Relaxed structures: Fd-3m YNi2(111) on Fm-3m Cu(100)

3 cells of YNi2(111) on 10 of Cu(100), with [10-1] along [011]; the film is strained by +0.5% and −3.3% in the plane and +1.2% along its normal. The learned potential PET-MAD placed the film on the substrate, for up to three pairs of terminations. DFT then relaxed up to 6 Å on each side of the interface, with the rest of the substrate held and the rest of the film rigid, and the same atoms of each slab alone.

The interface (70 Cu, 36 Ni and 18 Y atoms), relaxed in r2SCAN+rVV10:
124
Lattice="-5.0479 0 0 -2.5239 -12.6197 0 0 0 38.4" pbc="T T F"
Cu -5.048 -10.097 7.122
Cu -2.524 -10.097 7.122
Cu -5.048 -7.573 7.122
Cu -2.524 -7.573 7.122
Cu -5.048 -5.049 7.122
Cu -2.524 -5.049 7.122
Cu -5.048 -2.525 7.122
Cu -2.524 -2.525 7.122
Cu -2.524 -0.001 7.122
Cu 0 -0.001 7.122
Cu -6.311 -11.359 8.84
Cu -3.787 -11.359 8.84
Cu -6.311 -8.835 8.84
Cu -3.787 -8.835 8.84
Cu -3.787 -6.311 8.84
Cu -1.263 -6.311 8.84
Cu -3.787 -3.787 8.84
Cu -1.263 -3.787 8.84
Cu -3.787 -1.263 8.84
Cu -1.263 -1.263 8.84
Cu -5.047 -10.095 10.618
Cu -2.523 -10.095 10.618
Cu -5.047 -7.571 10.618
Cu -2.523 -7.571 10.618
Cu -5.047 -5.047 10.618
Cu -2.523 -5.047 10.618
Cu -5.047 -2.523 10.618
Cu -2.523 -2.523 10.618
Cu -5.047 0.001 10.618
Cu -2.523 0.001 10.618
Cu -6.31 -11.358 12.372
Cu -3.786 -11.358 12.372
Cu -6.31 -8.834 12.372
Cu -3.786 -8.834 12.372
Cu -3.786 -6.31 12.372
Cu -1.262 -6.31 12.372
Cu -3.786 -3.786 12.372
Cu -1.262 -3.786 12.372
Cu -3.786 -1.262 12.372
Cu -1.262 -1.262 12.372
Cu -5.046 -12.613 14.146
Cu -2.525 -12.613 14.146
Cu -5.045 -2.53 14.131
Cu -2.525 -2.53 14.131
Cu -5.052 -10.076 14.16
Cu -2.519 -10.077 14.16
Cu -5.049 -7.585 14.156
Cu -2.522 -7.585 14.156
Cu -5.043 -5.045 14.155
Cu -2.526 -5.045 14.155
Cu -6.308 -11.354 15.92
Cu -3.785 -11.32 15.898
Cu -6.309 -6.31 15.904
Cu -3.785 -6.344 15.897
Cu -1.259 -3.768 15.941
Cu -3.784 -3.743 15.923
Cu -3.785 -1.274 15.908
Cu -1.262 -1.302 15.868
Cu -6.309 -8.82 15.982
Cu -3.784 -8.827 16.002
Cu -5.011 -5.045 17.609
Cu -2.554 -5.044 17.608
Cu -2.465 -0.029 17.585
Cu -0.057 -0.026 17.585
Cu -5.054 -10.141 17.743
Cu -2.514 -10.139 17.742
Cu -5.077 -7.504 17.756
Cu -2.492 -7.503 17.757
Cu -5.04 -2.489 17.765
Cu -2.53 -2.492 17.768
Ni -3.78 -5.739 19.605
Ni -1.258 -1.257 19.557
Ni -6.307 -9.593 19.715
Y -6.306 -12.48 19.933
Y -1.253 -4.172 19.9
Y -3.783 -8.537 19.979
Ni -3.78 -4.146 21.541
Ni -5.038 -2.03 21.545
Ni -2.522 -2.03 21.545
Ni -3.781 -12.53 21.593
Ni -5.045 -6.255 21.613
Ni -2.515 -6.256 21.615
Ni -5.055 -10.45 21.656
Ni -2.507 -10.449 21.655
Ni -6.306 -8.312 21.684
Y -1.255 -4.12 23.044
Y -6.304 -12.567 23.082
Y -3.78 -8.323 23.123
Ni -3.78 -2.713 23.612
Ni -3.78 -11.134 23.663
Ni -6.304 -6.894 23.675
Y -3.778 -5.472 24.146
Y -1.255 -1.302 24.144
Y -6.303 -9.713 24.171
Ni -5.042 -11.804 25.712
Ni -2.516 -11.8 25.709
Ni -3.78 -9.699 25.711
Ni -5.04 -7.593 25.709
Ni -2.518 -7.597 25.712
Ni -1.256 -5.492 25.711
Ni -5.042 -3.391 25.712
Ni -2.516 -3.387 25.709
Ni -3.78 -1.286 25.711
Y -6.303 -9.706 27.237
Y -3.779 -5.5 27.237
Y -1.255 -1.293 27.237
Ni -6.303 -12.491 27.763
Ni -3.779 -8.284 27.763
Ni -1.255 -4.078 27.763
Y -3.777 -11.077 28.294
Y -6.301 -6.871 28.294
Y -3.777 -2.664 28.294
Ni -6.303 -11.074 29.823
Ni -5.04 -8.977 29.814
Ni -2.522 -8.973 29.814
Ni -3.78 -6.868 29.823
Ni -5.046 -4.766 29.814
Ni -2.516 -4.77 29.814
Ni -1.256 -2.661 29.823
Ni -5.04 -0.564 29.814
Ni -2.522 -0.56 29.814
Y -3.772 -11.097 31.351
Y -6.295 -6.89 31.351
Y -3.772 -2.684 31.351

The strained slab of Fd-3m YNi2(111) alone (36 Ni and 18 Y atoms), relaxed in r2SCAN+rVV10:
54
Lattice="-5.0479 0 0 -2.5239 -12.6197 0 0 0 25.6" pbc="T T F"
Ni -6.298 -9.748 7.011
Ni -3.774 -5.542 7.011
Ni -1.251 -1.335 7.011
Y -6.297 -12.575 7.07
Y -3.773 -8.37 7.07
Y -1.249 -4.163 7.07
Ni -2.527 -10.439 8.849
Ni -5.051 -6.232 8.848
Ni -2.527 -2.026 8.849
Ni -3.777 -12.528 8.858
Ni -5.025 -10.438 8.851
Ni -6.301 -8.321 8.859
Ni -2.501 -6.232 8.851
Ni -3.777 -4.115 8.858
Ni -5.025 -2.025 8.851
Y -6.301 -12.535 10.295
Y -3.777 -8.328 10.295
Y -1.253 -4.122 10.295
Ni -3.777 -11.119 10.895
Ni -6.3 -6.913 10.895
Ni -3.777 -2.706 10.895
Y -6.3 -9.701 11.398
Y -3.776 -5.495 11.398
Y -1.252 -1.288 11.398
Ni -5.039 -11.807 12.947
Ni -2.513 -11.803 12.944
Ni -3.777 -9.702 12.946
Ni -5.037 -7.596 12.944
Ni -2.515 -7.601 12.947
Ni -1.253 -5.495 12.946
Ni -5.039 -3.394 12.947
Ni -2.513 -3.39 12.944
Ni -3.777 -1.289 12.946
Y -6.301 -9.71 14.472
Y -3.776 -5.503 14.472
Y -1.253 -1.296 14.472
Ni -6.3 -12.494 14.998
Ni -3.777 -8.288 14.998
Ni -1.253 -4.081 14.998
Y -3.775 -11.081 15.529
Y -6.299 -6.874 15.529
Y -3.775 -2.667 15.529
Ni -5.037 -8.98 17.05
Ni -2.519 -8.976 17.049
Ni -5.043 -4.769 17.049
Ni -2.513 -4.774 17.05
Ni -5.037 -0.567 17.05
Ni -2.519 -0.563 17.049
Ni -6.301 -11.077 17.058
Ni -3.777 -6.871 17.058
Ni -1.253 -2.664 17.058
Y -3.769 -11.1 18.587
Y -6.293 -6.894 18.587
Y -3.769 -2.687 18.587

The interface (70 Cu, 36 Ni and 18 Y atoms), relaxed in r2SCAN+rVV10:
124
Lattice="-5.0479 0 0 -2.5239 -12.6197 0 0 0 38.4" pbc="T T F"
Cu -5.048 -10.097 7.68
Cu -2.524 -10.097 7.68
Cu -5.048 -7.573 7.68
Cu -2.524 -7.573 7.68
Cu -5.048 -5.049 7.68
Cu -2.524 -5.049 7.68
Cu -5.048 -2.525 7.68
Cu -2.524 -2.525 7.68
Cu -2.524 -0.001 7.68
Cu 0 -0.001 7.68
Cu -6.311 -11.359 9.398
Cu -3.787 -11.359 9.398
Cu -6.311 -8.835 9.398
Cu -3.787 -8.835 9.398
Cu -3.787 -6.311 9.398
Cu -1.263 -6.311 9.398
Cu -3.787 -3.787 9.398
Cu -1.263 -3.787 9.398
Cu -3.787 -1.263 9.398
Cu -1.263 -1.263 9.398
Cu -5.047 -10.095 11.176
Cu -2.523 -10.095 11.176
Cu -5.047 -7.571 11.176
Cu -2.523 -7.571 11.176
Cu -5.047 -5.047 11.176
Cu -2.523 -5.047 11.176
Cu -5.047 -2.523 11.176
Cu -2.523 -2.523 11.176
Cu -5.047 0.001 11.176
Cu -2.523 0.001 11.176
Cu -6.31 -11.358 12.93
Cu -3.786 -11.358 12.93
Cu -6.31 -8.834 12.93
Cu -3.786 -8.834 12.93
Cu -3.786 -6.31 12.93
Cu -1.262 -6.31 12.93
Cu -3.786 -3.786 12.93
Cu -1.262 -3.786 12.93
Cu -3.786 -1.262 12.93
Cu -1.262 -1.262 12.93
Cu -5.047 -12.616 14.684
Cu -2.523 -12.615 14.685
Cu -5.05 -10.099 14.702
Cu -2.521 -10.1 14.704
Cu -5.042 -7.543 14.712
Cu -2.527 -7.544 14.712
Cu -5.042 -5.078 14.715
Cu -2.528 -5.077 14.716
Cu -5.05 -2.523 14.702
Cu -2.52 -2.523 14.704
Cu -6.308 -8.782 16.397
Cu -3.786 -8.828 16.443
Cu -1.259 -3.855 16.427
Cu -3.786 -3.797 16.435
Cu -1.26 -1.194 16.43
Cu -6.308 -11.424 16.46
Cu -3.786 -11.366 16.501
Cu -3.784 -1.233 16.49
Cu -6.307 -6.306 16.631
Cu -3.783 -6.317 16.581
Cu -5.137 -10.089 18.12
Cu -2.435 -10.083 18.109
Cu -5.125 -2.516 18.09
Cu -2.449 -2.522 18.084
Cu -5.015 -7.701 18.338
Cu -2.553 -7.694 18.337
Cu -4.984 -4.923 18.361
Cu -2.575 -4.926 18.36
Cu -2.503 -0.004 18.408
Cu -0.005 0.001 18.409
Y -3.769 -10.507 20.286
Y -6.3 -6.279 20.317
Y -3.776 -1.981 20.294
Ni -6.301 -9.012 20.389
Ni -3.778 -4.846 20.637
Ni -1.251 -0.656 20.576
Y -1.252 -3.439 21.037
Y -6.293 -11.77 21.122
Y -3.776 -7.636 21.168
Ni -3.774 -11.856 22.691
Ni -5.05 -9.717 22.664
Ni -2.497 -9.72 22.663
Ni -6.3 -7.649 22.698
Ni -5.029 -5.516 22.705
Ni -2.523 -5.514 22.705
Ni -3.775 -3.435 22.691
Ni -5.049 -1.317 22.675
Ni -2.501 -1.319 22.674
Y -6.299 -11.843 24.219
Y -3.775 -7.626 24.248
Y -1.251 -3.422 24.19
Ni -3.775 -10.417 24.734
Ni -1.252 -6.217 24.76
Ni -3.775 -2.001 24.75
Y -6.298 -9.009 25.293
Y -3.775 -4.783 25.296
Y -1.251 -0.593 25.293
Ni -5.029 -11.101 26.813
Ni -2.521 -11.1 26.812
Ni -3.774 -9.011 26.815
Ni -5.045 -6.893 26.812
Ni -2.505 -6.895 26.813
Ni -1.25 -4.805 26.815
Ni -5.029 -2.688 26.813
Ni -2.521 -2.687 26.812
Ni -3.774 -0.598 26.815
Y -6.298 -8.999 28.359
Y -3.774 -4.793 28.359
Y -1.25 -0.586 28.359
Ni -6.298 -11.798 28.82
Ni -3.774 -7.591 28.82
Ni -1.25 -3.385 28.82
Y -3.774 -10.376 29.692
Y -1.25 -6.169 29.692
Y -3.774 -1.963 29.692
Ni -5.032 -12.481 30.793
Ni -2.519 -12.482 30.792
Ni -6.299 -10.372 30.782
Ni -5.043 -8.276 30.792
Ni -2.508 -8.274 30.793
Ni -3.775 -6.165 30.782
Ni -5.032 -4.067 30.793
Ni -2.519 -4.069 30.792
Ni -1.252 -1.959 30.782

The strained slab of Fd-3m YNi2(111) alone (36 Ni and 18 Y atoms), relaxed in r2SCAN+rVV10:
54
Lattice="-5.0479 0 0 -2.5239 -12.6197 0 0 0 24" pbc="T T F"
Y -3.772 -10.501 6.47
Y -6.295 -6.294 6.47
Y -3.771 -2.087 6.47
Ni -6.296 -9.048 7.32
Ni -3.772 -4.841 7.32
Ni -1.248 -0.635 7.32
Y -6.294 -11.852 7.847
Y -3.771 -7.645 7.847
Y -1.247 -3.439 7.847
Ni -3.77 -11.817 9.304
Ni -5.01 -9.746 9.307
Ni -2.531 -9.746 9.309
Ni -6.294 -7.61 9.304
Ni -5.055 -5.539 9.309
Ni -2.486 -5.539 9.307
Ni -3.77 -3.404 9.304
Ni -5.01 -1.333 9.307
Ni -2.531 -1.332 9.309
Y -6.295 -11.836 10.895
Y -3.771 -7.63 10.895
Y -1.247 -3.423 10.895
Ni -3.771 -10.422 11.41
Ni -1.247 -6.215 11.41
Ni -3.771 -2.009 11.41
Y -6.294 -9 11.906
Y -3.77 -4.794 11.906
Y -1.246 -0.587 11.906
Ni -5.025 -11.102 13.462
Ni -2.517 -11.101 13.461
Ni -3.77 -9.013 13.464
Ni -5.04 -6.894 13.461
Ni -2.501 -6.896 13.462
Ni -1.246 -4.806 13.464
Ni -5.025 -2.689 13.462
Ni -2.517 -2.688 13.461
Ni -3.77 -0.6 13.464
Y -6.294 -9 15.008
Y -3.77 -4.794 15.008
Y -1.246 -0.587 15.008
Ni -6.294 -11.799 15.468
Ni -3.77 -7.592 15.468
Ni -1.246 -3.386 15.468
Y -3.77 -10.377 16.34
Y -1.246 -6.171 16.34
Y -3.77 -1.964 16.34
Ni -5.028 -12.482 17.442
Ni -2.515 -12.483 17.441
Ni -6.295 -10.373 17.431
Ni -5.039 -8.277 17.441
Ni -2.504 -8.275 17.442
Ni -3.771 -6.167 17.431
Ni -5.028 -4.069 17.442
Ni -2.515 -4.07 17.441
Ni -1.248 -1.96 17.431

The interface (70 Cu, 36 Ni and 18 Y atoms), relaxed in r2SCAN+rVV10:
124
Lattice="-5.0479 0 0 -2.5239 -12.6197 0 0 0 38.4" pbc="T T F"
Cu -5.048 -10.097 6.993
Cu -2.524 -10.097 6.993
Cu -5.048 -7.573 6.993
Cu -2.524 -7.573 6.993
Cu -5.048 -5.049 6.993
Cu -2.524 -5.049 6.993
Cu -5.048 -2.525 6.993
Cu -2.524 -2.525 6.993
Cu -2.524 -0.001 6.993
Cu 0 -0.001 6.993
Cu -6.311 -11.359 8.711
Cu -3.787 -11.359 8.711
Cu -6.311 -8.835 8.711
Cu -3.787 -8.835 8.711
Cu -3.787 -6.311 8.711
Cu -1.263 -6.311 8.711
Cu -3.787 -3.787 8.711
Cu -1.263 -3.787 8.711
Cu -3.787 -1.263 8.711
Cu -1.263 -1.263 8.711
Cu -5.047 -10.095 10.489
Cu -2.523 -10.095 10.489
Cu -5.047 -7.571 10.489
Cu -2.523 -7.571 10.489
Cu -5.047 -5.047 10.489
Cu -2.523 -5.047 10.489
Cu -5.047 -2.523 10.489
Cu -2.523 -2.523 10.489
Cu -5.047 0.001 10.489
Cu -2.523 0.001 10.489
Cu -6.31 -11.358 12.243
Cu -3.786 -11.358 12.243
Cu -6.31 -8.834 12.243
Cu -3.786 -8.834 12.243
Cu -3.786 -6.31 12.243
Cu -1.262 -6.31 12.243
Cu -3.786 -3.786 12.243
Cu -1.262 -3.786 12.243
Cu -3.786 -1.262 12.243
Cu -1.262 -1.262 12.243
Cu -5.047 -10.1 14.023
Cu -2.527 -10.1 14.024
Cu -5.048 -7.56 14.017
Cu -2.523 -7.561 14.017
Cu -5.05 -5.059 14.021
Cu -2.523 -5.059 14.02
Cu -5.046 -2.516 14.023
Cu -2.525 -2.516 14.023
Cu -5.048 -0.002 14.017
Cu -2.525 -0.002 14.017
Cu -6.311 -11.377 15.806
Cu -3.789 -11.394 15.793
Cu -6.31 -8.819 15.771
Cu -3.787 -8.802 15.767
Cu -6.31 -6.317 15.823
Cu -3.786 -6.314 15.845
Cu -3.785 -3.808 15.762
Cu -1.262 -3.79 15.768
Cu -3.786 -1.23 15.805
Cu -1.263 -1.243 15.82
Cu -5.017 -10.081 17.46
Cu -2.554 -10.081 17.455
Cu -5.019 -2.541 17.479
Cu -2.551 -2.543 17.48
Cu -5.067 -7.602 17.598
Cu -2.509 -7.602 17.599
Cu -5.067 -5.021 17.561
Cu -2.503 -5.023 17.563
Cu -5.059 -12.614 17.66
Cu -2.528 -12.611 17.654
Y -6.32 -10.582 19.844
Y -3.794 -6.232 19.843
Y -1.261 -1.875 19.849
Ni -3.799 -10.437 21.55
Ni -5.073 -8.33 21.523
Ni -2.526 -8.331 21.521
Ni -1.275 -6.228 21.533
Ni -5.059 -4.11 21.531
Ni -2.539 -4.108 21.532
Ni -3.799 -2.021 21.547
Ni -5.057 -12.531 21.551
Ni -2.542 -12.529 21.554
Y -6.324 -10.416 22.98
Y -3.8 -6.221 22.969
Y -1.276 -2.023 22.984
Ni -3.801 -9.002 23.534
Ni -1.277 -4.803 23.535
Ni -3.801 -0.596 23.552
Y -3.8 -11.793 24.087
Y -6.323 -7.584 24.079
Y -3.799 -3.389 24.081
Ni -6.327 -11.794 25.609
Ni -5.064 -9.692 25.611
Ni -2.539 -9.688 25.607
Ni -3.803 -7.587 25.609
Ni -5.062 -5.481 25.607
Ni -2.54 -5.486 25.611
Ni -1.279 -3.38 25.609
Ni -5.064 -1.279 25.611
Ni -2.539 -1.275 25.607
Y -3.802 -11.797 27.161
Y -6.326 -7.591 27.161
Y -3.802 -3.384 27.161
Ni -6.326 -10.38 27.642
Ni -3.802 -6.174 27.642
Ni -1.278 -1.967 27.642
Y -3.802 -8.961 28.249
Y -1.278 -4.755 28.249
Y -3.802 -0.548 28.249
Ni -5.08 -11.055 29.698
Ni -2.526 -11.054 29.697
Ni -6.325 -8.976 29.691
Ni -5.05 -6.848 29.697
Ni -2.556 -6.849 29.698
Ni -3.801 -4.769 29.691
Ni -5.08 -2.642 29.698
Ni -2.526 -2.641 29.697
Ni -1.278 -0.563 29.691
Ni -3.797 -11.753 31.54
Y -3.797 -8.936 31.474
Ni -6.321 -7.547 31.54
Y -1.273 -4.73 31.474
Ni -3.797 -3.34 31.54
Y -3.797 -0.523 31.474

The strained slab of Fd-3m YNi2(111) alone (36 Ni and 18 Y atoms), relaxed in r2SCAN+rVV10:
54
Lattice="-5.0479 0 0 -2.5239 -12.6197 0 0 0 25.6" pbc="T T F"
Y -6.328 -10.412 7.008
Y -3.791 -6.16 7.008
Y -1.273 -2.047 7.019
Ni -3.802 -10.428 8.548
Ni -5.07 -8.309 8.547
Ni -2.534 -8.31 8.547
Ni -1.277 -6.219 8.54
Ni -5.053 -12.52 8.552
Ni -2.551 -12.521 8.552
Ni -5.056 -4.106 8.557
Ni -2.546 -4.105 8.557
Ni -3.801 -2.017 8.552
Y -6.326 -10.421 10.054
Y -3.803 -6.228 10.061
Y -1.278 -2.009 10.074
Ni -3.803 -9.009 10.574
Ni -1.279 -4.808 10.582
Ni -3.803 -0.601 10.58
Y -3.801 -11.79 11.131
Y -6.326 -7.591 11.134
Y -3.801 -3.389 11.132
Ni -6.328 -11.797 12.662
Ni -5.066 -9.695 12.663
Ni -2.54 -9.691 12.66
Ni -3.804 -7.59 12.662
Ni -5.064 -5.485 12.66
Ni -2.542 -5.489 12.663
Ni -1.28 -3.384 12.662
Ni -5.066 -1.282 12.663
Ni -2.54 -1.278 12.66
Y -3.803 -11.801 14.213
Y -6.327 -7.594 14.213
Y -3.803 -3.388 14.213
Ni -6.328 -10.384 14.694
Ni -3.804 -6.177 14.694
Ni -1.28 -1.97 14.694
Y -3.803 -8.965 15.301
Y -1.279 -4.758 15.301
Y -3.803 -0.552 15.301
Ni -2.527 -11.058 16.749
Ni -6.327 -8.979 16.743
Ni -5.051 -6.851 16.749
Ni -3.803 -4.773 16.743
Ni -2.527 -2.645 16.749
Ni -1.279 -0.566 16.743
Ni -5.082 -11.059 16.75
Ni -2.558 -6.852 16.75
Ni -5.082 -2.646 16.75
Y -3.798 -8.94 18.526
Y -1.274 -4.733 18.526
Y -3.798 -0.527 18.526
Ni -3.799 -11.757 18.593
Ni -6.323 -7.55 18.593
Ni -3.799 -3.343 18.593
